Relaxed structures: Fm-3m Rb2SnCl6(100) on P3221 SiO2(10-11)

2 cells of Rb2SnCl6(100) on 3 of SiO2(10-11), with [001] along [1-10-1]; the film is strained by +3.2% and −3.5% in the plane and +0.3% along its normal. The learned potential PET-MAD placed the film on the substrate, for up to three pairs of terminations. DFT then relaxed up to 6 Å on each side of the interface, with the rest of the substrate held and the rest of the film rigid, and the same atoms of each slab alone.

The interface (48 Cl, 108 O, 16 Rb, 54 Si and 8 Sn atoms), relaxed in r2SCAN+rVV10:
234
Lattice="-7.311 -6.8404 0 7.311 -6.8404 0 0 0 56" pbc="T T F"
O -0.618 -11.086 7.551
O -3.055 -4.245 7.551
O 1.819 -4.245 7.551
Si -1.241 -10.576 8.845
Si -3.678 -3.736 8.845
Si 1.196 -3.736 8.845
O -1.223 -8.845 9.044
O 3.651 -8.845 9.044
O 1.214 -2.004 9.044
O -2.802 -10.886 9.232
O 2.072 -10.886 9.232
O -0.365 -4.046 9.232
Si -1.845 -7.809 10.007
Si 3.029 -7.809 10.007
Si 0.592 -0.969 10.007
O -6.16 -6.359 10.102
O -1.286 -6.359 10.102
O 3.588 -6.359 10.102
O -0.416 -11.012 10.24
O -2.853 -4.172 10.24
O 2.021 -4.172 10.24
Si 1.095 -11.535 10.294
Si -1.342 -4.695 10.294
Si 3.532 -4.695 10.294
O -3.141 -8.167 10.849
O 1.733 -8.167 10.849
O -0.704 -1.326 10.849
O 1.631 -11.27 11.801
O -0.806 -4.429 11.801
O 4.068 -4.429 11.801
Si -3.751 -7.775 12.323
Si 1.123 -7.775 12.323
Si 5.997 -7.775 12.323
O -5.261 -8.377 12.418
O -0.387 -8.377 12.418
O 4.487 -8.377 12.418
O -3.767 -6.181 12.426
O 1.107 -6.181 12.426
O 5.981 -6.181 12.426
Si -4.716 -4.979 12.952
Si 0.158 -4.979 12.952
Si 5.032 -4.979 12.952
O -2.799 -8.429 13.438
O 2.075 -8.429 13.438
O -0.362 -1.588 13.438
O -1.33 -10.636 13.498
O -3.767 -3.795 13.498
O 1.107 -3.795 13.498
Si -1.305 -9.024 13.624
Si 3.569 -9.024 13.624
Si 1.132 -2.183 13.624
O -5.636 -5.576 14.134
O -0.762 -5.576 14.134
O 4.112 -5.576 14.134
O -0.762 -8.64 15.092
O 4.112 -8.64 15.092
O 1.675 -1.8 15.092
Si 1.132 -12.033 15.602
Si -1.305 -5.192 15.602
Si 3.569 -5.192 15.602
O 1.107 -10.421 15.729
O -1.33 -3.581 15.729
O 3.544 -3.581 15.729
O -0.345 -12.648 15.797
O -2.782 -5.807 15.797
O 2.092 -5.807 15.797
Si -4.701 -9.226 16.274
Si 0.173 -9.226 16.274
Si -2.264 -2.385 16.274
O -3.767 -8.031 16.819
O 1.107 -8.031 16.819
O 5.981 -8.031 16.819
O -5.219 -5.804 16.751
O -0.345 -5.804 16.751
O 4.529 -5.804 16.751
Si -3.742 -6.419 16.946
Si 1.132 -6.419 16.946
Si 6.006 -6.419 16.946
O -0.762 -9.812 17.456
O 4.112 -9.812 17.456
O 1.675 -2.971 17.456
O -0.762 -12.876 18.414
O -3.199 -6.035 18.414
O 1.675 -6.035 18.414
Si -1.305 -9.428 18.924
Si 3.569 -9.428 18.924
Si 1.132 -2.588 18.924
O -2.782 -10.043 19.119
O 2.092 -10.043 19.119
O -6.204 -7.816 19.051
O -1.33 -7.816 19.051
O 3.544 -7.816 19.051
O -0.345 -3.202 19.119
Si 0.173 -13.462 19.596
Si -2.264 -6.621 19.596
Si 2.61 -6.621 19.596
O 1.107 -12.267 20.141
O -0.345 -10.04 20.072
O -1.33 -5.426 20.141
O 3.544 -5.426 20.141
O -2.782 -3.2 20.072
O 2.092 -3.2 20.072
Si 1.132 -10.655 20.267
Si -1.305 -3.814 20.267
Si 3.569 -3.814 20.267
O -3.199 -7.207 20.777
O 1.675 -7.207 20.777
O 6.549 -7.207 20.777
O -3.199 -10.271 21.736
O 1.675 -10.271 21.736
O -0.762 -3.431 21.736
O 4.468 -7.499 22.229
Si -3.767 -6.809 22.238
Si 1.103 -6.805 22.225
Si 5.915 -6.825 22.207
O 1.155 -5.191 22.288
O -5.314 -7.352 22.409
O -0.381 -7.4 22.407
O -3.775 -5.205 22.354
O -1.405 -12.094 22.494
Si 2.608 -10.853 22.924
Si 0.199 -4.041 22.882
Si -2.321 -10.822 22.983
O -1.333 -9.641 23.441
O 3.555 -9.639 23.408
O -2.832 -7.476 23.373
O 2.078 -7.402 23.377
O 1.119 -2.807 23.392
Si 3.54 -8.042 23.456
Si -1.316 -8.025 23.584
Si 1.181 -1.226 23.597
O -0.504 -0.683 23.584
O -0.7 -4.678 24.027
O 1.65 -11.368 24.09
O 4.003 -4.481 24.153
O 4.352 -7.546 24.77
O -5.574 -7.661 25.021
O -0.706 -7.611 25.004
Si 5.865 -7.882 25.193
O -1.193 -2.578 25.429
O -2.832 -4.77 25.494
Si -1.328 -4.236 25.468
Si 1.216 -10.914 25.595
O 1.252 -9.284 25.674
Si 3.596 -4.177 25.706
O -0.306 -11.401 25.765
O -3.705 -9.39 25.871
O 2.142 -4.717 26.079
Si 0.244 -8.133 26.223
Si -4.621 -8.108 26.296
O 6.319 -6.941 26.366
O -0.387 -4.782 26.621
O 2.142 -11.619 26.664
O -3.701 -6.904 26.748
O 4.654 -4.911 26.683
O 1.108 -6.936 26.825
Si -1.098 -12.209 26.931
Si -3.607 -5.242 26.931
Si 1.038 -5.33 27.147
Cl -0.971 -8.88 27.644
Cl 1.357 -1.905 27.68
O -2.898 -4.59 28.124
O -0.653 -12.058 28.421
O 1.323 -4.957 28.655
Rb 4.23 -8.878 28.848
Rb -3.439 -10.413 29.014
Cl 1.513 -10.013 29.857
Cl -5.167 -6.544 29.902
Cl -0.945 -6.906 30.247
Sn 0.251 -12.007 30.341
Sn 0.673 -5.205 30.63
Cl -1.034 -3.493 30.634
Cl 2.561 -6.746 30.785
Cl 6.045 -6.975 30.866
Cl -1.436 -10.429 31.193
Cl 2.151 -3.378 31.362
Cl 0.961 -12.037 32.754
Rb -3.036 -5.244 32.864
Cl 0.314 -5.462 33.08
Rb 0.533 -8.709 33.245
Cl 4.117 -8.661 33.292
Cl -3.16 -8.534 33.315
Rb 4.077 -5.237 33.379
Rb 0.382 -1.692 33.411
Cl -1.449 -10.329 35.754
Cl 2.355 -10.307 35.753
Sn -3.192 -8.618 35.754
Sn 4.119 -8.618 35.754
Cl -4.933 -6.905 35.754
Cl -1.428 -6.929 35.755
Cl 2.378 -6.905 35.754
Cl 5.883 -6.929 35.755
Cl -1.449 -3.488 35.754
Cl 2.355 -3.467 35.753
Cl -3.193 -8.618 38.2
Rb 0.464 -8.618 38.241
Cl 4.118 -8.618 38.2
Rb 0.464 -1.777 38.241
Cl 0.464 -12.038 38.336
Rb -3.192 -5.197 38.295
Cl 0.464 -5.197 38.336
Rb 4.119 -5.197 38.295
Sn 0.463 -12.038 40.782
Cl -1.277 -10.325 40.782
Cl 2.227 -10.349 40.783
Cl -5.105 -6.908 40.782
Cl -1.301 -6.887 40.781
Cl 2.206 -6.908 40.782
Cl 6.01 -6.887 40.781
Sn 0.463 -5.197 40.782
Cl -1.278 -3.485 40.782
Cl 2.227 -3.508 40.783
Cl 0.464 -12.04 43.229
Cl 0.463 -5.199 43.229
Rb 0.462 -8.618 43.303
Rb -3.195 -5.199 43.279
Rb 4.116 -5.199 43.279
Rb 0.462 -1.778 43.303
Cl -3.197 -8.618 43.416
Cl 4.114 -8.618 43.416
Cl -1.437 -10.319 45.825
Cl 2.367 -10.325 45.831
Cl -4.952 -6.921 45.825
Cl -1.443 -6.917 45.827
Cl 2.359 -6.921 45.825
Cl 5.868 -6.917 45.827
Cl -1.437 -3.478 45.825
Cl 2.367 -3.485 45.831
Sn -3.194 -8.62 45.874
Sn 4.117 -8.62 45.874
Rb 0.463 -8.617 47.84
Rb 0.463 -1.776 47.84
Cl -3.191 -8.617 48.327
Cl 4.12 -8.617 48.327

The strained slab of Fm-3m Rb2SnCl6(100) alone (48 Cl, 16 Rb and 8 Sn atoms), relaxed in r2SCAN+rVV10:
72
Lattice="-7.311 -6.8404 0 7.311 -6.8404 0 0 0 33.6" pbc="T T F"
Cl 0.426 -11.934 6.747
Cl 0.512 -5.106 6.759
Rb -3.076 -5.08 7.223
Rb 4.208 -5.105 7.263
Sn 0.53 -11.99 9.195
Cl 2.271 -10.275 9.214
Cl -5.034 -6.853 9.151
Cl -1.22 -6.852 9.238
Cl 2.272 -6.851 9.234
Sn 0.527 -5.147 9.214
Cl -1.218 -10.284 9.341
Cl 6.089 -6.852 9.282
Cl -1.218 -3.437 9.299
Cl 2.271 -3.439 9.29
Cl 0.61 -12.022 11.655
Rb -3.122 -5.157 11.749
Cl 0.527 -5.178 11.673
Cl -3.146 -8.563 11.846
Rb 0.53 -8.587 11.812
Cl 4.165 -8.57 11.846
Rb 4.169 -5.157 11.773
Rb 0.531 -1.736 11.81
Cl -1.397 -10.282 14.292
Cl 2.407 -10.261 14.29
Sn -3.14 -8.571 14.292
Sn 4.171 -8.571 14.292
Cl -4.881 -6.858 14.291
Cl -1.376 -6.882 14.293
Cl 2.43 -6.858 14.291
Cl 5.935 -6.882 14.293
Cl -1.397 -3.442 14.292
Cl 2.407 -3.42 14.29
Cl -3.141 -8.572 16.737
Cl 4.17 -8.572 16.737
Rb 0.516 -8.571 16.779
Rb -3.139 -5.15 16.833
Rb 4.172 -5.15 16.833
Rb 0.517 -1.731 16.779
Cl 0.516 -11.991 16.874
Cl 0.516 -5.151 16.874
Sn 0.516 -11.991 19.319
Cl -1.225 -10.278 19.319
Cl 2.28 -10.302 19.32
Cl -5.052 -6.862 19.319
Cl 2.259 -6.862 19.319
Cl -1.248 -6.84 19.318
Cl 6.063 -6.84 19.318
Sn 0.516 -5.151 19.319
Cl 2.28 -3.462 19.32
Cl -1.225 -3.438 19.319
Cl 0.516 -11.993 21.767
Rb 0.514 -8.572 21.84
Rb -3.142 -5.152 21.817
Cl 0.516 -5.153 21.767
Rb 4.169 -5.152 21.817
Rb 0.514 -1.731 21.84
Cl -3.144 -8.572 21.954
Cl 4.167 -8.572 21.954
Cl -1.385 -10.272 24.362
Cl 2.419 -10.279 24.369
Sn -3.141 -8.574 24.412
Sn 4.17 -8.574 24.412
Cl -4.9 -6.875 24.363
Cl -1.39 -6.87 24.364
Cl 2.411 -6.875 24.363
Cl 5.921 -6.87 24.364
Cl -1.385 -3.432 24.362
Cl 2.419 -3.438 24.369
Rb 0.515 -8.57 26.377
Rb 0.515 -1.73 26.377
Cl -3.139 -8.571 26.864
Cl 4.172 -8.571 26.864

The interface (48 Cl, 108 O, 16 Rb, 54 Si and 8 Sn atoms), relaxed in r2SCAN+rVV10:
234
Lattice="-7.311 -6.8404 0 7.311 -6.8404 0 0 0 53.76" pbc="T T F"
O -4.094 -6.699 6.574
O 0.78 -6.699 6.574
O 5.654 -6.699 6.574
O -1.694 -8.196 6.72
O 3.18 -8.196 6.72
O 0.743 -1.355 6.72
Si -2.732 -6.988 7.184
Si 2.142 -6.988 7.184
Si 7.016 -6.988 7.184
O -3.172 -10.365 7.306
O 1.702 -10.365 7.306
O -0.735 -3.524 7.306
Si -1.994 -9.377 7.763
Si 2.88 -9.377 7.763
Si 0.443 -2.537 7.763
O 0.51 -12.634 7.918
O -1.927 -5.794 7.918
O 2.947 -5.794 7.918
Si 0.67 -11.102 8.311
O -0.741 -10.239 8.328
Si -1.767 -4.262 8.311
Si 3.107 -4.262 8.311
O -3.178 -3.399 8.328
O 1.696 -3.399 8.328
O -2.891 -8.199 8.762
O 1.983 -8.199 8.762
O -0.454 -1.358 8.762
O 1.455 -11.072 9.76
O -0.982 -4.232 9.76
O 3.892 -4.232 9.76
O -3.898 -6.143 10.131
O 0.976 -6.143 10.131
O 5.85 -6.143 10.131
Si -3.702 -7.757 10.152
Si 1.172 -7.757 10.152
Si 6.046 -7.757 10.152
O -5.158 -8.42 10.354
O -0.284 -8.42 10.354
O 4.59 -8.42 10.354
Si -4.792 -4.936 10.771
Si 0.082 -4.936 10.771
Si 4.956 -4.936 10.771
O -1.33 -10.636 11.349
O -2.744 -8.309 11.328
O 2.13 -8.309 11.328
O -3.767 -3.795 11.349
O 1.107 -3.795 11.349
O -0.307 -1.468 11.328
Si -1.305 -9.024 11.476
Si 3.569 -9.024 11.476
Si 1.132 -2.183 11.476
O -5.636 -5.576 11.986
O -0.762 -5.576 11.986
O 4.112 -5.576 11.986
O -0.762 -8.64 12.944
O 4.112 -8.64 12.944
O 1.675 -1.8 12.944
Si 1.132 -12.033 13.454
Si -1.305 -5.192 13.454
Si 3.569 -5.192 13.454
O -0.345 -12.648 13.649
O 1.107 -10.421 13.581
O -2.782 -5.807 13.649
O 2.092 -5.807 13.649
O -1.33 -3.581 13.581
O 3.544 -3.581 13.581
Si -4.701 -9.226 14.126
Si 0.173 -9.226 14.126
Si -2.264 -2.385 14.126
O -5.219 -5.804 14.603
O -0.345 -5.804 14.603
O 4.529 -5.804 14.603
O -3.767 -8.031 14.671
O 1.107 -8.031 14.671
O 5.981 -8.031 14.671
Si -3.742 -6.419 14.798
Si 1.132 -6.419 14.798
Si 6.006 -6.419 14.798
O -0.762 -9.812 15.308
O 4.112 -9.812 15.308
O 1.675 -2.971 15.308
O -0.762 -12.876 16.266
O -3.199 -6.035 16.266
O 1.675 -6.035 16.266
Si -1.305 -9.428 16.776
Si 3.569 -9.428 16.776
Si 1.132 -2.588 16.776
O -6.204 -7.816 16.903
O -1.33 -7.816 16.903
O 3.544 -7.816 16.903
O -2.782 -10.043 16.971
O 2.092 -10.043 16.971
O -0.345 -3.202 16.971
Si 0.173 -13.462 17.448
Si -2.264 -6.621 17.448
Si 2.61 -6.621 17.448
O -0.345 -10.04 17.924
O -2.782 -3.2 17.924
O 2.092 -3.2 17.924
O 1.107 -12.267 17.992
O -1.33 -5.426 17.992
O 3.544 -5.426 17.992
Si 1.132 -10.655 18.119
Si -1.305 -3.814 18.119
Si 3.569 -3.814 18.119
O -3.199 -7.207 18.629
O 1.675 -7.207 18.629
O 6.549 -7.207 18.629
O -3.199 -10.271 19.587
O 1.675 -10.271 19.587
O -0.762 -3.431 19.587
Si 1.078 -7.011 20.104
Si -3.736 -6.929 20.135
Si 5.995 -6.926 20.11
O -0.255 -7.92 20.176
O 4.579 -7.719 20.224
O -5.133 -7.715 20.34
O -3.94 -5.329 20.327
O -1.537 -12.188 20.42
O 0.768 -5.454 20.358
Si -0.036 -4.146 20.84
Si 2.42 -10.979 20.855
Si -2.466 -10.923 20.871
O 2.173 -7.504 21.21
O -2.644 -7.439 21.208
O -0.308 -0.727 21.185
Si 3.598 -8.208 21.391
O 1.005 -3.045 21.378
O 3.369 -9.805 21.521
Si -1.229 -8.176 21.454
Si 1.135 -1.425 21.46
O -1.546 -9.778 21.583
O 3.657 -4.657 21.804
O 1.336 -11.604 21.887
O -1.147 -4.565 21.938
O -0.438 -7.465 22.671
O 4.418 -7.754 22.828
O -5.725 -7.903 22.932
O 1.628 -5.668 23.207
Si 2.926 -4.689 23.264
O -0.703 -12.468 23.449
Si 0.74 -11.601 23.409
O -3.137 -5.448 23.489
Si -1.708 -4.689 23.452
O 0.633 -10.062 23.85
Si 0.41 -6.612 23.782
Si 5.278 -6.399 23.895
O 2.701 -3.24 23.851
O -1.88 -3.187 24.031
O 4.072 -5.421 24.172
Si 4.476 -8.782 24.283
Si -5.299 -8.662 24.357
O -5.587 -5.531 24.433
O -0.645 -5.504 24.37
O 3.003 -9.149 24.664
Si -4.078 -6.066 24.675
O -4.027 -7.658 24.769
O 0.934 -7.64 24.872
O 5.34 -7.581 24.995
Si 1.362 -9.222 25.124
O 0.888 -1.992 25.398
Cl -3.397 -5.243 26.43
O 1.091 -9.875 26.481
Rb 0.352 -4.036 27.018
Cl 3.555 -5.464 27.139
Rb -0.065 -12.132 27.327
Cl -5.348 -7.369 29.104
Cl -1.97 -7.417 29.341
Cl 5.407 -7.419 29.427
Cl 1.891 -7.412 29.535
Cl -1.964 -4.088 29.533
Cl 2.011 -10.913 29.602
Sn 3.626 -5.743 29.55
Cl -1.934 -10.871 29.719
Sn -3.654 -5.802 29.74
Cl 1.918 -3.988 29.836
Rb -0.122 -12.64 32.017
Cl 3.698 -5.874 32.027
Rb 0.083 -5.819 31.992
Cl -0.014 -9.207 32.146
Rb 3.638 -9.16 32.081
Cl -3.706 -5.939 32.105
Cl -0.037 -2.348 32.145
Rb -3.629 -9.315 32.197
Cl -1.782 -10.908 34.592
Cl 1.726 -10.929 34.593
Sn -0.017 -9.218 34.593
Cl -5.564 -7.529 34.594
Cl -1.758 -7.506 34.592
Cl 1.747 -7.529 34.594
Cl 5.553 -7.506 34.592
Cl -1.782 -4.067 34.592
Cl 1.726 -4.089 34.593
Sn -0.017 -2.378 34.593
Cl -0.018 -9.219 37.038
Cl -0.018 -2.378 37.038
Rb -0.017 -12.638 37.134
Rb -3.672 -9.218 37.08
Rb 3.639 -9.218 37.08
Rb -0.017 -5.797 37.134
Cl -3.673 -5.798 37.175
Cl 3.638 -5.798 37.175
Cl -1.909 -10.95 39.621
Cl 1.897 -10.926 39.62
Cl -5.437 -7.488 39.619
Cl -1.93 -7.509 39.62
Cl 1.874 -7.488 39.619
Cl 5.381 -7.509 39.62
Sn -3.673 -5.798 39.62
Sn 3.638 -5.798 39.62
Cl -1.909 -4.109 39.621
Cl 1.897 -4.085 39.62
Rb -0.02 -12.64 42.117
Rb -3.674 -9.219 42.141
Rb 3.637 -9.219 42.141
Cl -3.673 -5.8 42.068
Rb -0.02 -5.8 42.117
Cl 3.638 -5.8 42.068
Cl -0.022 -9.219 42.255
Cl -0.022 -2.379 42.255
Cl -1.77 -10.926 44.67
Cl 1.738 -10.92 44.663
Sn -0.019 -9.221 44.712
Cl -5.579 -7.517 44.665
Cl -1.777 -7.522 44.664
Cl 1.732 -7.517 44.665
Cl 5.534 -7.522 44.664
Cl -1.77 -4.086 44.67
Cl 1.738 -4.079 44.663
Sn -0.019 -2.381 44.712
Rb -3.674 -9.218 46.678
Rb 3.638 -9.218 46.678
Cl -0.017 -9.218 47.165
Cl -0.017 -2.378 47.165
